Relaxed point defects in NiCa2La2O7 (C2)

Each is one defect in a periodic cell, named by the atoms that it adds and removes. Nearby atoms may have rearranged, and its site needn't be the most stable one. Unless it was free, the lattice is the bulk crystal's, which may come from another functional.

One O vacancy (Ca12La12Ni6O41, charge +2), loosely relaxed in r2SCAN:
71
Lattice="9.6783 0 -0.0147 -1.6029 8.3418 -5.7502 1.6029 8.3418 5.7502" pbc="T T T"
La 1.626 8.282 -4.989
O 4.001 6.834 -4.666
O -0.765 7.061 -4.666
O 6.519 8.49 -4.665
O -0.958 9.735 -4.568
O 4.073 9.804 -4.633
Ca 4.888 8.122 -2.969
Ca 0.113 10.934 -2.958
Ca 0.059 5.349 -2.929
O 6.459 6.188 -2.891
O 1.621 8.981 -2.878
Ca 3.183 5.348 -2.835
Ca 8.029 8.122 -2.81
Ca 3.129 10.935 -2.81
O 4.197 9.735 -1.198
O 8.869 12.414 -1.236
O 4.064 12.557 -1.192
O 6.384 13.827 -1.213
O 4.226 4.156 -1.145
O 8.897 4.195 -1.068
O 8.916 6.832 -1.114
O 4.006 7.06 -1.098
O 6.398 8.488 -1.115
O 8.841 9.807 -1.148
O 1.526 11.306 -1.09
O 6.45 2.867 -1.047
O 1.544 5.67 -1.038
La 1.643 2.763 -0.751
La 6.46 5.558 -0.768
La 1.615 8.279 -0.766
La 1.593 13.889 -0.77
La 6.43 11.113 -0.744
Ni 9.636 11.164 -0.055
Ni 4.855 13.892 -0.074
Ni 9.674 0.075 0.006
Ni 4.885 2.82 0.025
Ni 9.667 5.55 0.045
Ni 4.848 8.418 -0.035
La 8.092 2.774 0.708
La 8.092 8.344 0.739
La 3.198 11.105 0.739
La 8.063 13.896 0.737
La 3.243 5.55 0.759
O 8.07 11.211 1.019
O 5.625 12.537 1.038
O 3.3 14.012 1.023
O 3.318 2.969 1.074
O 5.639 7.064 1.075
O 3.293 8.547 1.061
O 5.585 9.737 1.094
O 0.784 9.825 1.062
O 0.622 12.495 1.133
O 5.658 4.068 1.206
O 0.78 4.215 1.177
O 8.137 5.481 1.183
O 0.665 6.923 1.173
Ca 6.385 5.559 2.756
Ca 1.687 8.226 2.801
Ca 6.526 10.94 2.83
O 3.226 6.27 2.87
Ca 4.76 8.228 2.935
O 8.061 9.006 2.86
Ca 9.594 10.94 2.895
O 3.226 11.784 2.869
Ca 9.738 5.56 2.964
O 5.781 6.925 4.564
O 10.485 7.064 4.646
O 10.543 9.736 4.626
O 3.155 8.544 4.677
O 5.655 9.827 4.676
La 8.034 8.348 4.98

One Ca vacancy (Ca11La12Ni6O42, charge -2), loosely relaxed in r2SCAN:
71
Lattice="9.6783 0 -0.0147 -1.6029 8.3418 -5.7502 1.6029 8.3418 5.7502" pbc="T T T"
Ni -1.586 8.411 -5.691
La 1.674 8.34 -4.966
O 3.962 9.773 -4.733
O 3.986 6.902 -4.578
O -0.766 7.084 -4.59
O 6.529 8.555 -4.647
O -0.894 9.767 -4.546
Ca 0.054 5.428 -2.965
O 6.45 6.271 -2.911
Ca 4.937 8.203 -2.936
O 1.67 9.043 -2.882
Ca 0.066 11.118 -2.935
O 5.855 11.38 -2.891
Ca 3.159 5.395 -2.821
Ca 8.026 8.229 -2.8
Ca 3.316 10.992 -2.835
O 4.153 4.144 -1.208
O 8.872 4.247 -1.205
O 8.949 6.915 -1.218
O 6.415 2.902 -1.081
O 1.57 5.762 -1.145
O 4.101 7.007 -1.066
O 6.408 8.532 -1.063
O 4.065 9.643 -1.117
O 8.884 9.835 -1.114
O 1.561 11.29 -1.078
O 8.949 12.447 -1.116
O 3.967 12.65 -1.066
O 6.39 13.895 -1.01
La 1.623 2.71 -0.807
La 6.416 5.552 -0.803
La 1.65 8.361 -0.776
La 6.487 11.127 -0.778
La 1.578 13.884 -0.755
Ni 0.002 5.594 -0.056
Ni 4.829 2.836 -0.037
Ni 4.858 8.385 0.028
Ni 0.008 11.168 0.013
Ni 4.84 13.944 0.014
La 8.159 2.84 0.747
La 8.067 13.85 0.738
La 3.159 5.516 0.759
La 8.126 8.252 0.754
La 3.23 11.094 0.773
O 3.278 2.943 1.047
O 0.817 4.224 0.959
O 8.118 5.583 0.965
O 0.685 6.945 1.024
O 5.488 4.187 1.109
O 5.759 7.081 1.113
O 3.299 8.42 1.112
O 0.859 9.801 1.112
O 8.145 11.246 1.109
O 5.596 12.559 1.118
O 3.267 14.119 1.082
O 5.504 9.739 1.153
O 0.705 12.478 1.165
Ca 6.738 5.339 2.814
Ca 1.569 7.953 2.835
Ca 6.538 10.925 2.792
O 3.249 6.207 2.878
Ca 4.777 8.113 2.946
O 8.111 8.975 2.863
Ca 9.666 10.925 2.931
O 3.206 11.818 2.861
O 5.85 6.944 4.585
O 10.598 9.674 4.59
O 5.592 9.838 4.602
O 3.164 8.44 4.698
O 10.505 7.053 4.796
La 8.114 8.291 4.971

One La vacancy (Ca12La11Ni6O42, charge -3), loosely relaxed in r2SCAN:
71
Lattice="9.6783 0 -0.0147 -1.6029 8.3418 -5.7502 1.6029 8.3418 5.7502" pbc="T T T"
O 6.401 8.459 -4.776
O 4.027 6.75 -4.572
O -1.056 6.943 -4.64
O -1.074 9.704 -4.545
Ca 4.807 8.164 -2.971
Ca 0.139 10.852 -2.956
Ca 0.07 5.405 -2.946
O 6.382 6.284 -2.876
O 1.68 9.117 -2.88
O 6.542 11.792 -2.922
Ca 3.146 5.349 -2.823
Ca 7.954 8.166 -2.849
Ca 3.142 10.935 -2.82
O 4.173 4.174 -1.184
O 8.751 4.362 -1.155
O 1.532 5.793 -1.159
O 8.948 6.97 -1.177
O 8.961 12.466 -1.159
O 6.408 2.976 -1.119
O 4.037 7.053 -1.089
O 6.395 8.512 -1.092
O 4.144 9.704 -1.144
O 8.892 9.827 -1.103
O 4.155 12.489 -1.145
O 6.408 13.993 -1.1
O 1.57 11.315 -1.036
La 1.631 8.375 -0.893
La 6.458 5.583 -0.78
La 6.463 11.11 -0.8
La 1.817 2.408 -0.665
La 1.706 14.129 -0.676
Ni 4.884 2.901 0
Ni -0.009 5.637 -0.037
Ni 4.851 8.404 0.01
Ni 0.011 11.194 0.014
Ni 4.863 13.844 -0.012
La 8.123 2.745 0.697
La 3.15 5.551 0.733
La 8.069 13.951 0.733
La 8.094 8.358 0.783
La 3.219 11.139 0.796
O 0.82 4.256 1.004
O 5.809 1.641 1.121
O 3.329 3.09 1.102
O 5.561 4.219 1.123
O 8.151 5.747 1.08
O 0.728 6.904 1.144
O 5.688 7.07 1.107
O 3.301 8.486 1.095
O 0.797 9.813 1.109
O 8.131 11.231 1.082
O 5.654 12.505 1.094
O 3.317 13.728 1.072
O 5.561 9.691 1.166
O 0.699 12.481 1.192
Ca 6.555 5.36 2.79
Ca 1.654 8.178 2.787
Ca 6.535 10.952 2.779
Ca 9.667 5.368 2.922
O 3.225 6.194 2.859
O 8.05 8.953 2.924
Ca 4.766 8.13 2.968
Ca 9.638 10.945 2.953
O 3.218 11.638 2.996
O 5.716 6.785 4.549
O 10.677 9.732 4.542
O 10.468 7.027 4.577
O 5.692 9.857 4.62
O 3.121 8.351 4.675
La 7.639 8.342 5.087
Ni 11.204 8.36 5.715

One La vacancy (Ca12La11Ni6O42, charge -2, atomic moments summing to 0.9 μB), loosely relaxed in r2SCAN:
71
Lattice="9.6783 0 -0.0147 -1.6029 8.3418 -5.7502 1.6029 8.3418 5.7502" pbc="T T T"
O 6.409 8.46 -4.767
O 4.021 6.756 -4.567
O -1.047 6.942 -4.62
O 4.183 9.969 -4.606
O -1.066 9.708 -4.543
Ca 0.071 5.397 -2.956
Ca 4.821 8.162 -2.975
Ca 0.047 10.953 -2.976
O 6.387 6.267 -2.871
O 1.63 9.154 -2.92
O 6.56 11.805 -2.92
Ca 3.165 5.346 -2.818
Ca 7.955 8.176 -2.843
Ca 3.179 11.008 -2.814
O 4.178 4.168 -1.168
O 1.541 5.809 -1.16
O 8.976 6.982 -1.181
O 4.088 9.684 -1.153
O 8.98 12.451 -1.174
O 6.41 2.964 -1.109
O 8.761 4.364 -1.143
O 3.997 7.063 -1.096
O 6.369 8.527 -1.1
O 8.883 9.805 -1.122
O 1.553 11.152 -1.097
O 4.146 12.5 -1.144
O 6.413 14.001 -1.096
La 6.463 5.565 -0.78
La 1.62 8.342 -0.762
La 6.459 11.12 -0.802
La 1.818 2.408 -0.677
La 1.729 14.181 -0.664
Ni 9.61 0.018 -0.023
Ni 4.881 2.885 0.01
Ni 0.003 5.647 -0.043
Ni 4.827 8.402 -0.001
Ni 0.014 11.153 -0.015
Ni 4.865 13.858 -0.008
La 8.12 2.732 0.706
La 3.177 5.535 0.748
La 8.075 13.941 0.734
La 8.057 8.353 0.774
La 3.225 11.151 0.794
O 0.835 4.274 1.016
O 3.332 3.059 1.119
O 5.565 4.209 1.137
O 8.163 5.769 1.08
O 0.757 6.93 1.111
O 5.676 7.071 1.091
O 3.275 8.467 1.085
O 0.79 9.784 1.101
O 8.146 11.236 1.068
O 0.752 12.445 1.14
O 5.666 12.514 1.09
O 3.33 13.733 1.084
O 5.531 9.698 1.158
Ca 6.563 5.379 2.79
Ca 1.65 8.178 2.811
Ca 6.529 10.96 2.78
Ca 9.666 5.394 2.931
O 3.225 6.197 2.862
O 8.047 8.965 2.91
Ca 9.644 10.935 2.946
Ca 4.771 8.137 2.969
O 3.224 11.633 2.986
O 5.723 6.792 4.547
O 10.67 9.723 4.548
O 10.479 7.021 4.594
O 5.699 9.859 4.62
O 3.122 8.354 4.676
La 7.647 8.339 5.088

One Ni vacancy (Ca12La12Ni5O42, charge -4), loosely relaxed in r2SCAN:
71
Lattice="9.6783 0 -0.0147 -1.6029 8.3418 -5.7502 1.6029 8.3418 5.7502" pbc="T T T"
La 1.516 8.239 -5.013
O 4.047 9.854 -4.694
O 3.891 6.867 -4.601
O -0.6 6.853 -4.473
O 6.291 8.476 -4.54
O -0.945 9.877 -4.392
Ca 8.004 8.185 -3.07
Ca 0.071 5.367 -2.902
O 6.354 6.115 -2.883
Ca 4.82 8.134 -2.927
O 1.741 8.994 -2.892
Ca 0.124 11.001 -2.919
O 6.422 11.791 -2.944
Ca 3.16 5.351 -2.801
Ca 3.185 10.946 -2.838
O 4.192 4.18 -1.19
O 8.945 6.976 -1.176
O 4.132 9.718 -1.154
O 9.005 12.468 -1.186
O 6.402 2.921 -1.087
O 8.799 4.344 -1.062
O 1.54 5.82 -1.127
O 3.979 7.058 -1.06
O 6.381 8.509 -1.122
O 8.915 9.823 -1.122
O 4.07 12.537 -1.125
O 6.389 13.931 -1.054
O 1.593 11.255 -1.034
La 6.506 5.487 -0.756
La 6.439 11.125 -0.822
La 1.513 2.489 -0.75
La 1.613 8.353 -0.742
La 1.536 13.965 -0.721
Ni 4.842 2.843 -0.01
Ni 0.002 5.68 -0.002
Ni 4.841 8.404 -0.01
Ni 0 11.161 -0.003
Ni 4.839 13.885 -0.01
La 8.172 2.483 0.729
La 3.176 5.489 0.736
La 8.067 8.354 0.723
La 8.151 13.977 0.698
La 3.246 11.122 0.802
O 0.879 4.34 1.043
O 5.696 7.055 1.039
O 8.087 11.26 1.015
O 3.29 13.941 1.036
O 3.28 2.924 1.068
O 8.142 5.826 1.107
O 3.3 8.513 1.102
O 5.554 9.715 1.134
O 0.76 9.819 1.102
O 5.597 12.529 1.103
O 5.491 4.181 1.169
O 0.745 6.971 1.157
O 0.678 12.465 1.165
Ca 6.521 5.35 2.781
Ca 6.496 10.946 2.817
Ca 9.61 5.368 2.882
O 3.329 6.116 2.864
Ca 4.86 8.133 2.906
O 7.943 8.996 2.872
Ca 9.555 11.003 2.898
O 3.26 11.791 2.921
Ca 1.673 8.188 3.053
O 10.635 9.886 4.371
O 10.272 6.859 4.451
O 3.389 8.48 4.518
O 5.797 6.874 4.583
O 5.639 9.852 4.676
La 8.148 8.24 4.994

One Ni vacancy (Ca12La12Ni5O42, charge -3, atomic moments summing to 0.9 μB), relaxed in r2SCAN:
71
Lattice="9.6783 0 -0.0147 -1.6029 8.3418 -5.7502 1.6029 8.3418 5.7502" pbc="T T T"
La 1.521 8.236 -5.01
O 4.043 9.846 -4.688
O 3.901 6.873 -4.601
O -0.593 6.877 -4.48
O 6.319 8.539 -4.532
O -0.969 9.861 -4.414
Ca 8.002 8.162 -3.017
Ca 0.079 5.368 -2.911
O 6.375 6.142 -2.893
Ca 4.829 8.136 -2.926
O 1.712 9.001 -2.899
Ca 0.116 10.988 -2.909
O 6.424 11.797 -2.928
Ca 3.169 5.354 -2.804
Ca 3.185 10.942 -2.832
O 4.183 4.168 -1.184
O 8.951 6.958 -1.173
O 4.136 9.708 -1.157
O 9.008 12.469 -1.184
O 6.404 2.923 -1.089
O 8.81 4.323 -1.073
O 1.545 5.797 -1.117
O 3.991 7.047 -1.066
O 6.387 8.494 -1.112
O 8.905 9.818 -1.121
O 4.061 12.543 -1.121
O 6.386 13.94 -1.055
O 1.584 11.249 -1.044
La 1.548 2.557 -0.768
La 6.497 5.497 -0.763
La 1.613 8.341 -0.75
La 6.437 11.117 -0.812
La 1.548 13.949 -0.72
Ni 4.841 2.836 -0.009
Ni 0.002 5.661 -0.002
Ni 4.841 8.395 -0.01
Ni 0.001 11.159 -0.003
Ni 4.84 13.891 -0.009
La 8.135 2.552 0.745
La 3.184 5.499 0.744
La 8.067 8.344 0.73
La 8.144 13.963 0.699
La 3.247 11.114 0.792
O 5.685 7.044 1.046
O 8.096 11.257 1.023
O 3.294 13.952 1.039
O 3.278 2.925 1.07
O 0.867 4.319 1.054
O 8.137 5.804 1.097
O 3.294 8.5 1.092
O 5.552 9.704 1.136
O 0.765 9.812 1.099
O 5.604 12.535 1.099
O 5.499 4.167 1.165
O 0.74 6.953 1.154
O 0.68 12.463 1.164
Ca 6.513 5.353 2.784
Ca 6.496 10.943 2.812
Ca 9.602 5.369 2.891
O 3.309 6.143 2.875
Ca 4.852 8.136 2.905
O 7.969 9.004 2.878
Ca 9.563 10.989 2.888
O 3.259 11.798 2.905
Ca 1.676 8.165 3.001
O 10.657 9.87 4.391
O 10.261 6.885 4.456
O 3.363 8.541 4.51
O 5.789 6.88 4.584
O 5.641 9.846 4.671
La 8.143 8.237 4.99

One interstitial O atom (Ca12La12Ni6O43, charge -2), loosely relaxed in r2SCAN:
73
Lattice="9.6783 0 -0.0147 -1.6029 8.3418 -5.7502 1.6029 8.3418 5.7502" pbc="T T T"
Ni 8.084 8.382 -5.697
La 1.583 8.279 -4.951
O 4.016 6.879 -4.552
O -0.9 7.004 -4.59
O 6.512 8.574 -4.642
O 4.018 9.822 -4.648
O -0.708 9.575 -4.526
Ca -0.009 5.451 -2.982
Ca 4.712 8.236 -2.865
Ca -0.253 11.173 -2.859
O 6.904 11.471 -2.861
O 6.365 6.343 -2.806
Ca 7.881 8.253 -2.761
O 2.149 8.618 -2.84
Ca 3.035 10.951 -2.765
Ca 3.084 5.486 -2.726
O 6.296 2.812 -1.157
O 8.646 4.361 -1.246
O 8.892 6.988 -1.163
O 4.068 4.164 -1.065
O 1.452 5.736 -1.114
O 6.298 8.667 -1.055
O 1.439 11.284 -1.055
O 6.392 13.954 -1.058
O 4.09 7.004 -0.975
O 3.967 9.7 -1.017
O 8.999 9.711 -1.036
O 4.145 12.54 -1.049
La 1.437 13.873 -0.959
O 8.647 12.33 -0.855
La 1.63 2.719 -0.752
La 6.291 5.576 -0.733
La 1.588 8.312 -0.705
La 6.393 11.174 -0.686
Ni 9.553 5.592 -0.101
Ni 4.803 2.796 0.022
Ni 4.875 13.961 0.048
Ni 4.799 8.42 0.085
Ni 9.617 11.104 0.106
La 8.009 2.831 0.737
O 0.552 4.113 0.83
La 8.045 8.312 0.777
La 3.15 11.178 0.792
La 8.047 13.967 0.837
La 3.068 5.509 1.021
O 3.259 2.828 1.133
O 8.03 5.597 1.055
O 0.646 6.846 1.119
O 5.852 7.207 1.091
O 3.263 14.054 1.056
O 5.608 4.038 1.177
O 3.237 8.27 1.202
O 0.964 9.877 1.178
O 8.077 10.942 1.231
O 0.569 12.483 1.233
O 5.655 12.649 1.209
O 5.391 9.768 1.267
Ca 6.343 5.494 2.844
Ca 1.378 8.238 2.84
Ca 6.328 11.096 2.827
O 1.941 5.003 2.903
Ca 9.492 5.415 2.91
O 4.218 6.026 2.916
O 8.664 8.599 2.919
O 3.253 11.836 2.911
Ca 4.746 8.184 2.991
Ca 9.596 10.955 2.995
O 3.094 8.284 4.631
O 5.579 9.817 4.639
O 5.933 7.055 4.708
O 10.417 7.061 4.743
O 10.697 9.801 4.683
La 8.038 8.332 5.039

One interstitial O atom (Ca12La12Ni6O43, charge -1, atomic moments summing to 0.9 μB), loosely relaxed in r2SCAN:
73
Lattice="9.6783 0 -0.0147 -1.6029 8.3418 -5.7502 1.6029 8.3418 5.7502" pbc="T T T"
Ni 8.078 8.371 -5.707
La 1.571 8.278 -4.947
O 6.501 8.54 -4.651
O 4.05 9.842 -4.652
O 3.971 6.881 -4.563
O -0.891 7 -4.587
O -0.75 9.589 -4.534
Ca -0.001 5.436 -2.946
Ca 4.697 8.245 -2.875
Ca -0.246 11.137 -2.852
O 6.927 11.477 -2.859
O 6.372 6.329 -2.811
Ca 7.875 8.233 -2.766
O 2.121 8.646 -2.848
Ca 3.029 10.957 -2.771
Ca 3.083 5.485 -2.744
O 6.31 2.841 -1.157
O 8.739 4.309 -1.166
O 4.075 4.16 -1.088
O 1.465 5.769 -1.092
O 8.853 6.944 -1.145
O 6.304 8.644 -1.058
O 1.446 11.299 -1.053
O 4.14 12.522 -1.063
O 6.369 13.954 -1.067
O 4.096 7.011 -1.006
O 3.993 9.709 -1.017
O 8.987 9.724 -1.024
O 8.71 12.38 -0.882
La 1.617 2.711 -0.752
La 1.412 13.864 -0.844
La 6.35 5.563 -0.733
La 1.584 8.339 -0.715
La 6.403 11.156 -0.7
Ni 4.811 2.797 0.011
Ni 9.585 5.617 -0.047
Ni 4.851 13.946 0.03
Ni 4.805 8.409 0.076
Ni 9.631 11.124 0.109
La 8.001 2.801 0.761
La 8.024 8.318 0.792
La 3.168 11.163 0.805
La 8.008 13.951 0.843
O 0.66 4.21 0.932
La 3.168 5.537 0.901
O 3.231 14.025 1.029
O 3.266 2.808 1.107
O 8.046 5.599 1.097
O 0.616 6.913 1.122
O 5.797 7.156 1.102
O 5.586 4.057 1.171
O 3.241 8.273 1.19
O 0.958 9.895 1.182
O 8.08 11.004 1.222
O 0.584 12.488 1.249
O 5.641 12.643 1.192
O 5.422 9.742 1.262
O 1.958 4.966 2.734
Ca 6.298 5.493 2.841
Ca 1.385 8.255 2.834
Ca 6.331 11.096 2.823
O 8.644 8.639 2.919
O 3.267 11.841 2.925
Ca 9.486 5.432 2.958
O 4.1 5.979 2.977
Ca 4.723 8.187 2.994
Ca 9.59 10.956 3.005
O 3.093 8.299 4.636
O 5.593 9.812 4.635
O 5.891 7.027 4.683
O 10.447 7.023 4.718
O 10.682 9.788 4.688
La 8.018 8.33 5.024

One interstitial Ca atom (Ca13La12Ni6O42, charge +2), loosely relaxed in r2SCAN:
73
Lattice="9.6783 0 -0.0147 -1.6029 8.3418 -5.7502 1.6029 8.3418 5.7502" pbc="T T T"
La 1.589 8.333 -5.012
O -0.765 7.058 -4.715
O 6.493 8.348 -4.684
O -0.945 9.673 -4.564
O 4.027 6.827 -4.471
Ca 4.595 8.464 -2.985
Ca 0.039 11.026 -3.01
Ca -0.34 5.442 -2.921
O 7.033 5.854 -2.889
O 2.136 8.867 -2.921
Ca 3.179 11.045 -2.872
O 6.27 11.758 -2.908
Ca 2.454 5.019 -2.849
Ca 4.917 5.516 -2.801
Ca 7.929 8.201 -2.82
O 3.898 4.031 -1.322
O 8.962 12.433 -1.272
O 6.349 3.135 -1.183
O 4.229 6.967 -1.195
O 9.008 9.749 -1.228
O 1.572 11.257 -1.187
O 1.466 5.703 -1.051
O 8.97 6.953 -1.078
O 6.412 8.504 -1.132
O 4.179 9.763 -1.139
O 4.029 12.62 -1.034
O 6.416 13.938 -0.996
O 8.86 4.277 -0.94
La 1.552 8.313 -0.836
La 6.355 11.179 -0.769
La 1.731 13.851 -0.832
La 1.494 2.741 -0.716
La 6.726 5.619 -0.55
Ni 4.806 2.864 -0.097
Ni 0.012 11.149 -0.106
Ni 9.67 0.047 -0.033
Ni 4.889 8.39 -0.04
Ni 9.703 5.641 0.078
Ni 4.85 13.94 0.076
La 8.339 13.926 0.558
La 3.267 5.587 0.708
La 8.114 8.453 0.746
La 3.125 10.981 0.711
La 7.999 2.694 0.754
O 5.744 1.609 0.977
O 3.279 2.824 1.033
O 3.287 8.407 0.984
O 0.821 9.834 1.018
O 8.134 11.186 0.964
O 0.675 12.495 1.005
O 3.217 14.119 1.036
O 5.438 4.246 1.061
O 5.728 7.106 1.098
O 5.506 9.69 1.144
O 0.863 4.3 1.155
O 8.178 5.794 1.221
O 0.778 6.942 1.181
O 5.525 12.559 1.262
Ca 6.499 5.399 2.845
O 3.395 6.229 2.835
Ca 1.686 8.229 2.772
Ca 6.568 10.803 2.774
Ca 9.642 5.445 2.933
Ca 4.773 8.151 2.922
O 8.166 9.05 2.89
Ca 9.678 10.989 2.9
O 2.689 11.639 2.856
O 5.832 6.933 4.643
O 10.531 7.051 4.554
O 3.143 8.554 4.641
O 5.733 9.743 4.627
O 10.52 9.696 4.611
La 8.03 8.277 4.964

One interstitial Ca atom (Ca13La12Ni6O42, charge +1, atomic moments summing to 1 μB), loosely relaxed in r2SCAN:
73
Lattice="9.6783 0 -0.0147 -1.6029 8.3418 -5.7502 1.6029 8.3418 5.7502" pbc="T T T"
La 1.557 8.29 -5.009
O -0.823 7.085 -4.756
O 6.47 8.379 -4.697
O -0.953 9.69 -4.562
O 4.044 6.772 -4.437
Ca 4.598 8.425 -3
Ca 0.036 11.035 -3.016
Ca 2.468 5.083 -2.865
Ca -0.328 5.447 -2.948
O 7.04 5.877 -2.901
O 2.163 8.844 -2.925
Ca 3.195 11.026 -2.869
O 6.302 11.709 -2.915
Ca 4.95 5.427 -2.792
Ca 7.915 8.209 -2.835
O 3.858 4.028 -1.287
O 9.011 12.441 -1.275
O 6.316 3.189 -1.218
O 4.262 6.935 -1.204
O 9.013 9.748 -1.235
O 1.589 11.22 -1.174
O 8.973 6.965 -1.085
O 6.432 8.488 -1.111
O 4.197 9.741 -1.147
O 6.535 13.976 -1.105
O 1.48 5.729 -1.044
O 4.033 12.588 -1.028
O 8.868 4.29 -0.945
La 1.549 8.328 -0.838
La 6.356 11.19 -0.763
La 1.769 13.828 -0.808
La 1.516 2.755 -0.721
La 6.738 5.645 -0.551
Ni 9.647 0.081 -0.05
Ni 4.795 2.87 -0.091
Ni 0.022 11.145 -0.105
Ni 4.897 8.371 -0.042
Ni 0.034 5.654 0.087
Ni 4.853 13.902 0.102
La 8.331 13.947 0.521
La 7.977 2.684 0.728
La 3.278 5.594 0.72
La 3.155 10.973 0.73
La 8.128 8.462 0.752
O 5.747 1.601 0.962
O 3.286 8.391 0.967
O 0.81 9.829 1.035
O 8.132 11.188 0.955
O 0.673 12.482 1.006
O 3.288 2.837 1.063
O 5.458 4.244 1.07
O 0.889 4.317 1.14
O 5.714 7.087 1.112
O 5.501 9.667 1.14
O 8.191 5.795 1.223
O 0.769 6.969 1.172
O 3.049 14.179 1.161
O 5.526 12.483 1.307
Ca 1.689 8.248 2.77
Ca 6.531 10.78 2.78
Ca 6.551 5.389 2.883
Ca 9.697 5.465 2.926
O 3.317 6.241 2.852
Ca 4.759 8.128 2.937
O 8.131 9.059 2.897
Ca 9.651 11.005 2.9
O 2.728 11.643 2.856
O 10.5 7.111 4.542
O 5.792 6.937 4.626
O 3.129 8.584 4.634
O 10.52 9.744 4.59
O 5.7 9.754 4.642
La 7.998 8.211 4.953

One interstitial La atom (Ca12La13Ni6O42, charge +3), loosely relaxed in r2SCAN:
73
Lattice="9.6783 0 -0.0147 -1.6029 8.3418 -5.7502 1.6029 8.3418 5.7502" pbc="T T T"
La 1.633 8.396 -4.952
O 3.945 6.987 -4.75
O 6.463 8.444 -4.744
O -0.904 9.649 -4.677
O 3.964 9.832 -4.57
O -1.113 6.803 -4.527
La 7.807 5.051 -3.01
Ca 4.967 8.262 -2.974
Ca 0.794 5.324 -2.938
Ca 3.551 5.48 -2.867
O 5.8 5.937 -2.911
Ca -0.083 10.981 -2.891
O 7.125 11.42 -2.902
Ca 8.248 8.378 -2.806
O 0.973 8.661 -2.84
Ca 3.157 11.088 -2.76
O 6.293 14.025 -1.36
O 9.173 4.092 -1.286
O 8.716 6.644 -1.334
O 4.183 9.733 -1.229
O 3.914 12.71 -1.212
O 6.415 2.96 -1.073
O 6.413 8.387 -1.117
O 1.521 11.056 -1.087
O 4.156 4.204 -1.026
O 1.607 5.865 -1.026
O 3.996 7.115 -1.021
O 9.112 12.598 -1.033
O 8.747 9.936 -0.92
La 1.666 2.682 -0.8
La 6.563 11.088 -0.784
La 1.549 13.953 -0.759
La 1.696 8.389 -0.74
La 6.114 5.702 -0.538
Ni 4.795 14.028 -0.156
Ni -0.013 5.544 -0.087
Ni 4.859 8.475 -0.007
Ni 4.835 2.861 0.065
Ni 0.067 11.187 0.095
La 7.719 14.132 0.421
La 8.148 2.789 0.731
La 8.101 8.238 0.726
La 3.374 11.186 0.715
La 3.073 5.462 0.806
O 5.617 12.667 0.873
O 0.888 4.282 1.002
O 8.086 5.425 0.973
O 3.359 14.151 0.962
O 3.261 2.856 1.142
O 0.554 6.912 1.086
O 3.33 8.663 1.107
O 0.688 9.677 1.103
O 5.626 9.792 1.073
O 5.522 4.143 1.245
O 5.649 7.176 1.166
O 8.266 11.634 1.291
O 1.12 12.291 1.253
Ca 9.581 5.336 2.837
Ca 6.306 5.597 2.769
Ca 1.743 8.073 2.761
O 7.895 9.047 2.791
Ca 6.443 11.066 2.793
O 3.26 6.261 2.852
Ca 4.777 8.326 2.946
Ca 9.57 10.542 2.947
O 3.747 11.817 2.876
O 10.443 7.049 4.521
O 5.739 7.059 4.533
O 10.667 9.633 4.578
O 3.165 8.329 4.747
O 5.656 9.889 4.675
La 7.873 8.505 4.947
Ni 11.233 8.327 5.723

One interstitial La atom (Ca12La13Ni6O42, charge +2, atomic moments summing to 1 μB), loosely relaxed in r2SCAN:
73
Lattice="9.6783 0 -0.0147 -1.6029 8.3418 -5.7502 1.6029 8.3418 5.7502" pbc="T T T"
La 1.628 8.403 -4.946
O 3.947 6.988 -4.743
O 6.461 8.443 -4.742
O -0.903 9.64 -4.68
O 3.953 9.826 -4.564
O -1.117 6.803 -4.531
La 7.8 5.039 -2.994
Ca 4.979 8.264 -2.961
Ca 0.777 5.355 -2.932
O 5.799 5.943 -2.899
Ca -0.092 10.981 -2.896
O 7.131 11.383 -2.9
Ca 3.536 5.481 -2.838
Ca 8.25 8.377 -2.8
O 0.97 8.678 -2.84
Ca 3.143 11.086 -2.758
O 8.711 6.628 -1.364
O 9.158 4.041 -1.332
O 6.283 14.017 -1.349
O 1.779 5.922 -1.167
O 4.196 9.745 -1.234
O 3.894 12.718 -1.205
O 6.414 2.962 -1.067
O 6.436 8.41 -1.103
O 1.516 11.074 -1.099
O 4.153 4.193 -1.025
O 4.054 7.141 -0.987
O 9.095 12.592 -1.04
O 8.755 9.923 -0.917
La 1.647 2.672 -0.82
La 1.726 8.355 -0.751
La 6.584 11.071 -0.764
La 1.537 13.948 -0.769
La 6.114 5.706 -0.499
Ni 4.788 14.033 -0.15
Ni -0.018 5.516 -0.118
Ni 4.882 8.497 0.008
Ni 9.626 16.663 -0.026
Ni 4.822 2.855 0.067
Ni 0.068 11.184 0.089
La 7.716 14.127 0.426
La 8.149 2.826 0.728
La 8.141 8.184 0.74
La 3.37 11.189 0.716
La 3.025 5.449 0.778
O 5.607 12.672 0.876
O 0.864 4.247 0.985
O 3.343 14.164 0.955
O 3.244 2.835 1.128
O 7.952 5.477 1.099
O 0.613 6.907 1.095
O 3.34 8.679 1.112
O 0.709 9.681 1.092
O 5.621 9.829 1.094
O 5.669 7.22 1.179
O 1.112 12.299 1.237
O 5.472 4.138 1.252
O 8.265 11.63 1.294
Ca 9.541 5.341 2.806
Ca 6.269 5.607 2.772
O 3.288 6.25 2.84
Ca 1.752 8.057 2.754
O 7.926 9.038 2.791
Ca 6.454 11.072 2.796
Ca 4.778 8.341 2.948
Ca 9.591 10.537 2.938
O 3.731 11.803 2.87
O 10.44 7.042 4.522
O 5.749 7.079 4.541
O 10.662 9.625 4.583
O 3.163 8.317 4.748
O 5.661 9.88 4.664
La 7.881 8.511 4.951
